Relaxed structures: F-43m ZnSe(110) on R-3m Ba3As2O8(01-12)

2 cells of ZnSe(110) on 1 of Ba3As2O8(01-12), with [001] along [2-1-10]; the film is strained by +1.9% and −2.2% in the plane and −0.3% along its normal. The learned potential PET-MAD placed the film on the substrate, for up to three pairs of terminations. DFT then relaxed up to 6 Å on each side of the interface, with the rest of the substrate held and the rest of the film rigid, and the same atoms of each slab alone.

The interface (8 As, 12 Ba, 32 O, 20 Se and 20 Zn atoms), relaxed in r2SCAN+rVV10:
92
Lattice="5.7519 0 0 0 7.8091 0 0 0 51.2" pbc="T T F"
O 5.748 6.041 6.882
Ba 2.874 5.348 7.401
O 5.743 1.013 7.664
As 5.748 7.21 8.1
O 1.447 3.78 8.964
O 4.304 3.78 8.965
Ba 2.877 1.481 9.122
O 1.406 6.942 9.077
O 4.342 6.939 9.082
As 0 3.589 9.833
O 0.002 2.083 10.608
Ba 2.877 5.319 10.948
O 5.75 4.791 11.051
O 2.876 0.257 11.497
Ba 0.001 7.519 11.63
O 2.877 2.972 11.988
As 2.876 1.452 12.709
O 1.488 5.877 13.414
O 4.264 5.877 13.414
Ba 0 3.573 13.547
O 1.488 1.268 13.681
O 4.264 1.268 13.681
As 2.876 5.693 14.386
O 2.876 4.159 15.106
Ba 0 7.438 15.4
O 2.876 6.899 15.59
O 0 2.364 16.013
Ba 2.876 1.825 16.203
O 0 5.104 16.497
As 0 3.571 17.218
O 1.388 0.186 17.922
O 4.364 0.186 17.922
Ba 2.876 5.691 18.056
O 1.388 3.387 18.189
O 4.364 3.387 18.189
As 0 0.002 18.894
O 0.013 6.274 19.579
Ba 2.879 1.725 19.955
O 5.743 1.173 20.129
O 2.897 4.462 20.499
Ba 0.018 3.947 20.634
O 2.903 7.209 21.021
As 2.903 5.665 21.709
O 1.501 2.238 22.429
O 1.464 5.48 22.567
O 4.345 5.457 22.558
Ba 0.044 7.745 22.59
O 4.225 2.154 22.713
As 2.761 2.065 23.561
Ba 0.051 3.979 24.181
O 2.49 0.56 24.314
O 2.605 3.376 24.632
Zn 3.164 0.148 26.173
Se 4.507 5.922 26.237
Se 4.847 1.864 26.349
Zn 3.34 3.758 26.495
Zn 0.219 5.919 28.173
Se 1.78 7.795 28.202
Se 1.704 3.932 28.255
Zn 0.344 1.913 28.386
Zn 3.163 3.938 30.231
Se 4.647 5.861 30.236
Zn 3.17 7.787 30.22
Se 4.593 1.958 30.282
Se 1.754 0.005 32.228
Zn 0.299 1.957 32.228
Se 1.754 3.909 32.228
Zn 0.299 5.862 32.228
Zn 3.175 0.005 34.218
Se 4.63 1.957 34.218
Zn 3.175 3.909 34.218
Se 4.63 5.862 34.218
Se 1.754 0.005 36.208
Zn 0.299 1.957 36.208
Se 1.754 3.909 36.208
Zn 0.299 5.862 36.208
Zn 3.175 0.005 38.199
Se 4.63 1.957 38.198
Zn 3.175 3.909 38.199
Se 4.63 5.862 38.198
Se 1.772 0.01 40.205
Zn 0.309 1.962 40.161
Se 1.772 3.914 40.205
Zn 0.309 5.867 40.161
Se 4.622 1.965 42.15
Se 4.622 5.87 42.15
Zn 3.158 0.013 42.26
Zn 3.158 3.918 42.26
Zn 0.709 1.965 43.668
Zn 0.709 5.87 43.668
Se 1.871 0.013 44.318
Se 1.871 3.917 44.318

The strained slab of F-43m ZnSe(110) alone (20 Se and 20 Zn atoms), relaxed in r2SCAN+rVV10:
40
Lattice="5.7519 0 0 0 7.8091 0 0 0 32" pbc="T T F"
Se 4.762 1.958 6.896
Se 4.763 5.862 6.895
Zn 3.602 0.005 7.544
Zn 3.602 3.91 7.544
Zn 0.297 1.958 8.954
Zn 0.298 5.862 8.953
Se 1.762 0.005 9.063
Se 1.762 3.909 9.063
Se 4.662 1.953 11.009
Se 4.662 5.858 11.009
Zn 3.2 0.002 11.052
Zn 3.2 3.906 11.052
Zn 0.311 1.949 13.015
Se 1.766 3.901 13.015
Zn 0.311 5.853 13.015
Se 1.766 7.806 13.015
Se 4.643 1.949 15.005
Zn 3.187 3.901 15.005
Se 4.643 5.853 15.005
Zn 3.187 7.806 15.005
Zn 0.311 1.949 16.996
Se 1.766 3.901 16.995
Zn 0.311 5.853 16.996
Se 1.766 7.806 16.995
Se 4.643 1.949 18.986
Zn 3.187 3.901 18.986
Se 4.643 5.853 18.986
Zn 3.187 7.806 18.986
Zn 0.321 1.954 20.948
Zn 0.321 5.859 20.948
Se 1.784 0.001 20.992
Se 1.784 3.906 20.992
Se 4.635 1.957 22.937
Se 4.635 5.862 22.937
Zn 3.17 0.005 23.047
Zn 3.17 3.91 23.047
Zn 0.721 1.957 24.456
Zn 0.721 5.862 24.456
Se 1.883 0.004 25.105
Se 1.883 3.909 25.105
